Relaxed structures: Pm-3m TbZn(100) on F-43m InSb(110)

12 cells of TbZn(100) on 5 of InSb(110), with [01-3] along [1-11]; the film is strained by +2.9% and −3.0% in the plane and +0.1% along its normal. The learned potential PET-MAD placed the film on the substrate, for up to three pairs of terminations. DFT then relaxed up to 6 Å on each side of the interface, with the rest of the substrate held and the rest of the film rigid, and the same atoms of each slab alone.

The interface (50 In, 50 Sb, 48 Tb and 48 Zn atoms), relaxed in r2SCAN+rVV10:
196
Lattice="-9.2313 6.5275 0 -4.6157 -13.055 0 0 0 50.4" pbc="T T F"
Sb -9.231 -7.957 7.46
Sb -4.616 -7.957 7.46
Sb -9.231 -1.43 7.46
Sb -4.616 -1.43 7.46
Sb -9.231 5.098 7.46
In -6.926 -9.321 8.277
In -11.542 -2.793 8.277
In -6.926 -2.793 8.277
In -2.311 -2.793 8.277
In -6.926 3.734 8.277
In -9.225 -6.583 9.961
In -4.609 -6.583 9.961
In -9.225 -0.055 9.961
In -4.609 -0.055 9.961
In -9.225 6.472 9.961
Sb -11.533 -4.945 10.055
Sb -6.917 -4.945 10.055
Sb -2.302 -4.945 10.055
Sb -6.917 1.583 10.055
Sb -2.302 1.583 10.055
In -6.923 -9.791 12.33
Sb -9.231 -8.159 12.33
Sb -4.616 -8.159 12.33
In -11.539 -3.264 12.33
In -6.923 -3.264 12.33
In -2.308 -3.264 12.33
Sb -9.231 -1.632 12.33
Sb -4.616 -1.632 12.33
In -6.923 3.264 12.33
Sb -9.231 4.896 12.33
In -9.231 -6.528 14.637
In -4.616 -6.528 14.637
Sb -11.539 -4.896 14.637
Sb -6.923 -4.896 14.637
Sb -2.308 -4.896 14.637
In -9.231 0 14.637
In -4.616 0 14.637
In 0 0 14.637
Sb -6.923 1.632 14.637
Sb -2.308 1.632 14.637
In -6.923 -9.791 16.945
Sb -9.231 -8.159 16.945
Sb -4.616 -8.159 16.945
In -11.539 -3.264 16.945
In -6.923 -3.264 16.945
In -2.308 -3.264 16.945
Sb -9.231 -1.632 16.945
Sb -4.616 -1.632 16.945
In -6.923 3.264 16.945
Sb -9.231 4.896 16.945
In -9.231 -6.528 19.253
In -4.616 -6.528 19.253
Sb -11.539 -4.896 19.253
Sb -6.923 -4.896 19.253
Sb -2.308 -4.896 19.253
In -9.231 0 19.253
In -4.616 0 19.253
In 0 0 19.253
Sb -6.923 1.632 19.253
Sb -2.308 1.632 19.253
In -6.923 -9.791 21.561
Sb -9.231 -8.159 21.561
Sb -4.616 -8.159 21.561
In -11.539 -3.264 21.561
In -6.923 -3.264 21.561
In -2.308 -3.264 21.561
Sb -9.231 -1.632 21.561
Sb -4.616 -1.632 21.561
In -6.923 3.264 21.561
Sb -9.231 4.896 21.561
In -9.231 -6.528 23.869
In -4.616 -6.528 23.869
Sb -11.539 -4.896 23.869
Sb -6.923 -4.896 23.869
Sb -2.308 -4.896 23.869
In -9.231 0 23.869
In -4.616 0 23.869
In 0 0 23.869
Sb -6.923 1.632 23.869
Sb -2.308 1.632 23.869
Sb -9.059 -1.924 25.912
In -7.075 -9.49 26.012
In -2.387 -3.094 26.05
In -11.473 -3.348 26.164
Sb -4.73 -1.506 26.196
In -6.914 3.28 26.206
Sb -9.25 4.964 26.221
Sb -4.503 -8.147 26.258
Sb -9.384 -7.849 26.387
In -6.78 -3.601 26.367
In -6.447 -5.72 28.371
In -9.442 -1.164 28.518
In -4.354 0.233 28.53
Sb -7.517 1.505 28.5
In -3.414 -6.782 28.596
Sb -10.681 -4.644 28.619
In -1.156 -0.497 28.598
Sb -2.12 -3.92 28.801
Sb -7.854 -9.747 28.858
Sb -5.802 -2.834 29.375
Tb -9.274 -7.156 29.632
Tb -5.771 -8.166 30.498
Tb -8.926 3.699 30.548
Tb -8.325 -3.869 30.623
Tb -12.65 -5.945 30.656
Tb -11.55 -2.55 30.7
Tb -6.963 -0.465 30.738
Tb -5.568 2.594 30.704
Tb -3.304 -1.803 30.776
Tb -10.358 0.594 30.832
Tb -2.15 1.319 30.815
Tb -4.539 -5.059 30.937
Zn -11.249 -8.055 32.106
Zn -7.114 -6.159 32.289
Zn -4.552 -10.288 32.378
Zn -7.983 -9.163 32.37
Zn -10.347 -5.138 32.423
Zn -5.775 -2.693 32.409
Zn -9.142 -1.645 32.543
Zn -1.041 -0.773 32.531
Zn -4.604 0.336 32.503
Zn -3.438 -7.224 32.614
Zn -8.068 1.544 32.611
Zn -2.116 -3.799 32.672
Tb -9.208 -7.165 34.136
Tb -5.718 -8.209 34.185
Tb -12.681 -6.059 34.166
Tb -4.599 -4.935 34.229
Tb -8.007 -3.919 34.166
Tb -11.425 -2.884 34.205
Tb -2.274 1.575 34.18
Tb -5.685 2.649 34.17
Tb -9.059 3.745 34.231
Tb -3.406 -1.704 34.258
Tb -6.873 -0.628 34.265
Tb -10.374 0.439 34.282
Zn -4.558 -10.419 35.965
Zn -8.02 -9.332 35.965
Zn -3.404 -7.156 35.965
Zn -6.866 -6.068 35.965
Zn -10.328 -4.98 35.965
Zn -2.25 -3.892 35.965
Zn -5.712 -2.804 35.965
Zn -9.174 -1.716 35.965
Zn -1.096 -0.628 35.965
Zn -4.558 0.46 35.965
Zn -8.02 1.548 35.965
Zn -6.866 4.811 35.965
Tb -5.712 -8.244 37.74
Tb -9.174 -7.156 37.74
Tb -12.635 -6.068 37.74
Tb -4.558 -4.98 37.74
Tb -8.02 -3.892 37.74
Tb -11.481 -2.804 37.74
Tb -3.404 -1.716 37.74
Tb -6.866 -0.628 37.74
Tb -10.328 0.46 37.74
Tb -2.25 1.548 37.74
Tb -5.712 2.636 37.74
Tb -9.174 3.723 37.74
Zn -4.554 -10.418 39.509
Zn -8.016 -9.33 39.509
Zn -3.4 -7.154 39.509
Zn -6.862 -6.066 39.509
Zn -10.324 -4.979 39.509
Zn -2.247 -3.891 39.509
Zn -5.708 -2.803 39.509
Zn -9.17 -1.715 39.509
Zn -1.093 -0.627 39.509
Zn -4.554 0.461 39.509
Zn -8.016 1.549 39.509
Zn -6.862 4.813 39.509
Tb -5.715 -8.249 41.303
Tb -9.176 -7.161 41.303
Tb -12.638 -6.073 41.303
Tb -4.561 -4.985 41.303
Tb -8.023 -3.897 41.303
Tb -11.484 -2.809 41.303
Tb -3.407 -1.721 41.303
Tb -6.869 -0.633 41.303
Tb -10.33 0.454 41.303
Tb -2.253 1.542 41.303
Tb -5.715 2.63 41.303
Tb -9.177 3.718 41.303
Zn -4.558 -10.425 42.918
Zn -8.02 -9.337 42.918
Zn -3.404 -7.161 42.918
Zn -6.866 -6.073 42.918
Zn -10.327 -4.985 42.918
Zn -2.25 -3.897 42.918
Zn -5.712 -2.809 42.918
Zn -9.173 -1.721 42.918
Zn -1.096 -0.634 42.918
Zn -4.558 0.454 42.918
Zn -8.02 1.542 42.918
Zn -6.866 4.806 42.918

The strained slab of Pm-3m TbZn(100) alone (48 Tb and 48 Zn atoms), relaxed in r2SCAN+rVV10:
96
Lattice="-9.2313 6.5275 0 -4.6157 -13.055 0 0 0 25.6" pbc="T T F"
Tb -5.718 -8.234 6.758
Tb -9.182 -7.145 6.755
Tb -12.645 -6.057 6.758
Tb -4.568 -4.97 6.76
Tb -8.027 -3.882 6.762
Tb -11.488 -2.794 6.76
Tb -3.409 -1.706 6.757
Tb -6.873 -0.618 6.755
Tb -10.338 0.471 6.757
Tb -2.259 1.559 6.76
Tb -5.719 2.647 6.762
Tb -9.179 3.734 6.761
Zn -4.564 -10.409 8.385
Zn -8.025 -9.317 8.385
Zn -3.411 -7.146 8.384
Zn -6.875 -6.062 8.384
Zn -10.337 -4.973 8.383
Zn -2.258 -3.882 8.383
Zn -5.717 -2.79 8.383
Zn -9.179 -1.701 8.382
Zn -1.104 -0.617 8.384
Zn -4.566 0.467 8.383
Zn -8.028 1.554 8.382
Zn -6.87 4.826 8.385
Tb -5.718 -8.233 10.193
Tb -9.181 -7.144 10.193
Tb -12.644 -6.057 10.194
Tb -4.567 -4.969 10.192
Tb -8.027 -3.881 10.191
Tb -11.487 -2.794 10.192
Tb -3.411 -1.706 10.193
Tb -6.873 -0.617 10.193
Tb -10.336 0.471 10.193
Tb -2.258 1.559 10.192
Tb -5.719 2.646 10.191
Tb -9.181 3.734 10.191
Zn -4.565 -10.408 11.956
Zn -8.027 -9.321 11.956
Zn -3.411 -7.145 11.956
Zn -6.873 -6.057 11.956
Zn -10.335 -4.969 11.956
Zn -2.257 -3.881 11.956
Zn -5.719 -2.793 11.956
Zn -9.181 -1.705 11.956
Zn -1.103 -0.617 11.956
Zn -4.565 0.471 11.956
Zn -8.027 1.559 11.956
Zn -6.873 4.822 11.956
Tb -5.719 -8.233 13.731
Tb -9.181 -7.145 13.731
Tb -12.643 -6.057 13.731
Tb -4.565 -4.969 13.731
Tb -8.027 -3.881 13.731
Tb -11.489 -2.793 13.731
Tb -3.411 -1.705 13.731
Tb -6.873 -0.617 13.731
Tb -10.335 0.471 13.731
Tb -2.257 1.559 13.731
Tb -5.719 2.647 13.731
Tb -9.181 3.734 13.731
Zn -4.562 -10.407 15.501
Zn -8.023 -9.319 15.501
Zn -3.408 -7.143 15.501
Zn -6.869 -6.055 15.501
Zn -10.331 -4.968 15.501
Zn -2.254 -3.88 15.501
Zn -5.716 -2.792 15.501
Zn -9.177 -1.704 15.501
Zn -1.1 -0.616 15.501
Zn -4.562 0.472 15.501
Zn -8.023 1.56 15.501
Zn -6.869 4.824 15.501
Tb -5.722 -8.238 17.295
Tb -9.184 -7.15 17.295
Tb -12.645 -6.062 17.295
Tb -4.568 -4.974 17.295
Tb -8.03 -3.886 17.295
Tb -11.492 -2.798 17.295
Tb -3.414 -1.71 17.295
Tb -6.876 -0.622 17.295
Tb -10.338 0.465 17.295
Tb -2.26 1.553 17.295
Tb -5.722 2.641 17.295
Tb -9.184 3.729 17.295
Zn -4.565 -10.414 18.91
Zn -8.027 -9.326 18.91
Zn -3.411 -7.15 18.91
Zn -6.873 -6.062 18.91
Zn -10.335 -4.974 18.91
Zn -2.257 -3.886 18.91
Zn -5.719 -2.798 18.91
Zn -9.181 -1.71 18.91
Zn -1.103 -0.623 18.91
Zn -4.565 0.465 18.91
Zn -8.027 1.553 18.91
Zn -6.873 4.817 18.91

The interface (50 In, 50 Sb, 48 Tb and 48 Zn atoms), relaxed in r2SCAN+rVV10:
196
Lattice="-9.2313 6.5275 0 -4.6157 -13.055 0 0 0 48" pbc="T T F"
Sb -9.231 -7.957 6.565
Sb -4.616 -7.957 6.565
Sb -9.231 -1.43 6.565
Sb -4.616 -1.43 6.565
Sb -9.231 5.098 6.565
In -6.926 -9.321 7.383
In -11.542 -2.793 7.383
In -6.926 -2.793 7.383
In -2.311 -2.793 7.383
In -6.926 3.734 7.383
In -9.225 -6.583 9.066
In -4.609 -6.583 9.066
In -9.225 -0.055 9.066
In -4.609 -0.055 9.066
In -9.225 6.472 9.066
Sb -11.533 -4.945 9.161
Sb -6.917 -4.945 9.161
Sb -2.302 -4.945 9.161
Sb -6.917 1.583 9.161
Sb -2.302 1.583 9.161
In -6.923 -9.791 11.435
Sb -9.231 -8.159 11.435
Sb -4.616 -8.159 11.435
In -11.539 -3.264 11.435
In -6.923 -3.264 11.435
In -2.308 -3.264 11.435
Sb -9.231 -1.632 11.435
Sb -4.616 -1.632 11.435
In -6.923 3.264 11.435
Sb -9.231 4.896 11.435
In -9.231 -6.528 13.743
In -4.616 -6.528 13.743
Sb -11.539 -4.896 13.743
Sb -6.923 -4.896 13.743
Sb -2.308 -4.896 13.743
In -9.231 0 13.743
In -4.616 0 13.743
In 0 0 13.743
Sb -6.923 1.632 13.743
Sb -2.308 1.632 13.743
In -6.923 -9.791 16.05
Sb -9.231 -8.159 16.05
Sb -4.616 -8.159 16.05
In -11.539 -3.264 16.05
In -6.923 -3.264 16.05
In -2.308 -3.264 16.05
Sb -9.231 -1.632 16.05
Sb -4.616 -1.632 16.05
In -6.923 3.264 16.05
Sb -9.231 4.896 16.05
In -9.231 -6.528 18.358
In -4.616 -6.528 18.358
Sb -11.539 -4.896 18.358
Sb -6.923 -4.896 18.358
Sb -2.308 -4.896 18.358
In -9.231 0 18.358
In -4.616 0 18.358
In 0 0 18.358
Sb -6.923 1.632 18.358
Sb -2.308 1.632 18.358
In -6.923 -9.791 20.666
Sb -9.231 -8.159 20.666
Sb -4.616 -8.159 20.666
In -11.539 -3.264 20.666
In -6.923 -3.264 20.666
In -2.308 -3.264 20.666
Sb -9.231 -1.632 20.666
Sb -4.616 -1.632 20.666
In -6.923 3.264 20.666
Sb -9.231 4.896 20.666
In -9.231 -6.528 22.974
In -4.616 -6.528 22.974
Sb -11.539 -4.896 22.974
Sb -6.923 -4.896 22.974
Sb -2.308 -4.896 22.974
In -9.231 0 22.974
In -4.616 0 22.974
In 0 0 22.974
Sb -6.923 1.632 22.974
Sb -2.308 1.632 22.974
In -11.608 -3.31 25.223
Sb -9.242 -1.78 25.211
Sb -4.5 -1.688 25.238
Sb -9.262 4.869 25.209
In -7.019 -9.693 25.252
Sb -4.633 -8.181 25.267
In -6.83 -3.256 25.256
In -6.889 3.268 25.349
Sb -9.283 -7.992 25.365
In -2.235 -3.4 25.409
Sb -7.183 1.156 27.342
Sb -11.919 -5.016 27.526
Sb -6.438 -4.923 27.519
In -9.137 -6.211 27.637
In -0.491 -0.291 27.61
In -4.775 -0.466 27.735
In -9.376 -1.299 27.928
Sb -7.518 -10.458 27.996
In -4.245 -7.583 27.958
Sb -1.542 -3.898 28.258
Zn -8.216 3.523 28.614
Zn -8.352 -3.751 29.026
Zn -12.049 -7.253 29.095
Zn -4.305 -5.076 29.082
Zn -5.71 2.561 29.136
Zn -11.571 -2.952 29.185
Zn -11.174 0.07 29.202
Zn -2.556 0.297 29.245
Zn -7.059 -1.337 29.252
Zn -3.568 -2.355 29.425
Zn -6.001 -8.83 29.477
Zn -9.497 -8.049 29.471
Tb -4.676 -11.298 30.187
Tb -7.125 -6.372 30.376
Tb -8.485 1.201 30.4
Tb -10.415 -5.388 30.627
Tb -0.85 -1.609 30.586
Tb -5.976 -3.378 30.906
Tb -4.883 -0.147 30.881
Tb -8.104 -10.024 31.032
Tb -3.812 -7.727 30.997
Tb -9.444 -2.037 30.987
Tb -2.637 -4.458 31.223
Tb -6.855 4.178 31.287
Zn -2.271 0.637 32.324
Zn -9.133 -7.511 32.468
Zn -12.845 -6.47 32.541
Zn -11.795 -3.525 32.522
Zn -6.018 -8.693 32.564
Zn -8.268 -4.562 32.629
Zn -3.489 -2.068 32.582
Zn -7.128 -1.004 32.611
Zn -4.994 -5.624 32.684
Zn -10.476 0.002 32.742
Zn -6.071 1.829 32.681
Zn -9.387 3.016 32.708
Tb -4.785 -10.987 34.405
Tb -8.246 -9.899 34.405
Tb -3.631 -7.724 34.405
Tb -7.093 -6.636 34.405
Tb -10.554 -5.548 34.405
Tb -2.477 -4.46 34.405
Tb -5.939 -3.372 34.405
Tb -9.4 -2.284 34.405
Tb -1.323 -1.196 34.405
Tb -4.785 -0.108 34.405
Tb -8.246 0.98 34.405
Tb -7.093 4.243 34.405
Zn -5.939 -8.812 36.18
Zn -9.4 -7.724 36.18
Zn -12.862 -6.636 36.18
Zn -4.785 -5.548 36.18
Zn -8.246 -4.46 36.18
Zn -11.708 -3.372 36.18
Zn -3.631 -2.284 36.18
Zn -7.092 -1.196 36.18
Zn -10.554 -0.108 36.18
Zn -2.477 0.98 36.18
Zn -5.939 2.068 36.18
Zn -9.4 3.156 36.18
Tb -4.784 -10.989 37.945
Tb -8.246 -9.901 37.945
Tb -3.63 -7.725 37.945
Tb -7.092 -6.637 37.945
Tb -10.554 -5.549 37.945
Tb -2.477 -4.461 37.945
Tb -5.938 -3.373 37.945
Tb -9.4 -2.285 37.945
Tb -1.323 -1.197 37.945
Tb -4.784 -0.109 37.945
Tb -8.246 0.979 37.945
Tb -7.092 4.242 37.945
Zn -5.94 -8.813 39.789
Zn -9.402 -7.725 39.789
Zn -12.863 -6.637 39.789
Zn -4.786 -5.549 39.789
Zn -8.248 -4.461 39.789
Zn -11.709 -3.373 39.789
Zn -3.632 -2.285 39.789
Zn -7.094 -1.197 39.789
Zn -10.555 -0.109 39.789
Zn -2.478 0.979 39.789
Zn -5.94 2.066 39.789
Zn -9.402 3.154 39.789
Tb -4.79 -10.995 41.43
Tb -8.252 -9.907 41.43
Tb -3.636 -7.731 41.43
Tb -7.098 -6.643 41.43
Tb -10.559 -5.555 41.43
Tb -2.482 -4.467 41.43
Tb -5.944 -3.379 41.43
Tb -9.406 -2.291 41.43
Tb -1.328 -1.203 41.43
Tb -4.79 -0.115 41.43
Tb -8.252 0.973 41.43
Tb -7.098 4.236 41.43

The strained slab of Pm-3m TbZn(100) alone (48 Tb and 48 Zn atoms), relaxed in r2SCAN+rVV10:
96
Lattice="-9.2313 6.5275 0 -4.6157 -13.055 0 0 0 25.6" pbc="T T F"
Zn -5.947 -8.832 6.588
Zn -9.402 -7.733 6.586
Zn -12.878 -6.652 6.588
Zn -4.784 -5.571 6.588
Zn -8.261 -4.493 6.584
Zn -11.725 -3.391 6.587
Zn -3.641 -2.294 6.589
Zn -7.082 -1.204 6.583
Zn -10.586 -0.127 6.584
Zn -2.487 0.96 6.589
Zn -5.946 2.041 6.586
Zn -9.414 3.149 6.584
Tb -4.797 -11.006 8.284
Tb -8.257 -9.916 8.28
Tb -3.641 -7.744 8.284
Tb -7.099 -6.655 8.282
Tb -10.565 -5.565 8.279
Tb -2.488 -4.475 8.28
Tb -5.95 -3.392 8.276
Tb -9.406 -2.301 8.27
Tb -1.333 -1.213 8.285
Tb -4.796 -0.125 8.285
Tb -8.262 0.963 8.273
Tb -7.101 4.225 8.275
Zn -5.951 -8.83 10.099
Zn -9.411 -7.74 10.095
Zn -12.87 -6.655 10.097
Zn -4.793 -5.564 10.097
Zn -8.26 -4.477 10.093
Zn -11.713 -3.388 10.096
Zn -3.643 -2.302 10.098
Zn -7.104 -1.213 10.093
Zn -10.564 -0.128 10.094
Zn -2.487 0.964 10.099
Zn -5.953 2.051 10.095
Zn -9.406 3.139 10.095
Tb -4.795 -11.005 11.884
Tb -8.257 -9.917 11.884
Tb -3.641 -7.741 11.884
Tb -7.103 -6.653 11.884
Tb -10.565 -5.565 11.884
Tb -2.487 -4.477 11.884
Tb -5.949 -3.389 11.884
Tb -9.411 -2.301 11.884
Tb -1.333 -1.213 11.884
Tb -4.795 -0.125 11.884
Tb -8.257 0.962 11.884
Tb -7.103 4.226 11.884
Zn -5.949 -8.829 13.659
Zn -9.411 -7.741 13.659
Zn -12.873 -6.653 13.659
Zn -4.795 -5.565 13.659
Zn -8.257 -4.477 13.659
Zn -11.719 -3.389 13.659
Zn -3.641 -2.301 13.659
Zn -7.103 -1.213 13.659
Zn -10.565 -0.125 13.659
Zn -2.487 0.962 13.659
Zn -5.949 2.05 13.659
Zn -9.411 3.138 13.659
Tb -4.795 -11.006 15.424
Tb -8.257 -9.918 15.424
Tb -3.641 -7.742 15.424
Tb -7.103 -6.654 15.424
Tb -10.565 -5.566 15.424
Tb -2.487 -4.478 15.424
Tb -5.949 -3.39 15.424
Tb -9.411 -2.302 15.424
Tb -1.333 -1.215 15.424
Tb -4.795 -0.127 15.424
Tb -8.257 0.961 15.424
Tb -7.103 4.225 15.424
Zn -5.95 -8.83 17.268
Zn -9.412 -7.742 17.268
Zn -12.874 -6.654 17.268
Zn -4.796 -5.566 17.268
Zn -8.258 -4.478 17.268
Zn -11.72 -3.39 17.268
Zn -3.643 -2.302 17.268
Zn -7.104 -1.215 17.268
Zn -10.566 -0.127 17.268
Zn -2.489 0.961 17.268
Zn -5.95 2.049 17.268
Zn -9.412 3.137 17.268
Tb -4.801 -11.012 18.909
Tb -8.262 -9.924 18.909
Tb -3.647 -7.748 18.909
Tb -7.108 -6.66 18.909
Tb -10.57 -5.572 18.909
Tb -2.493 -4.484 18.909
Tb -5.955 -3.396 18.909
Tb -9.416 -2.308 18.909
Tb -1.339 -1.221 18.909
Tb -4.801 -0.133 18.909
Tb -8.262 0.955 18.909
Tb -7.108 4.219 18.909
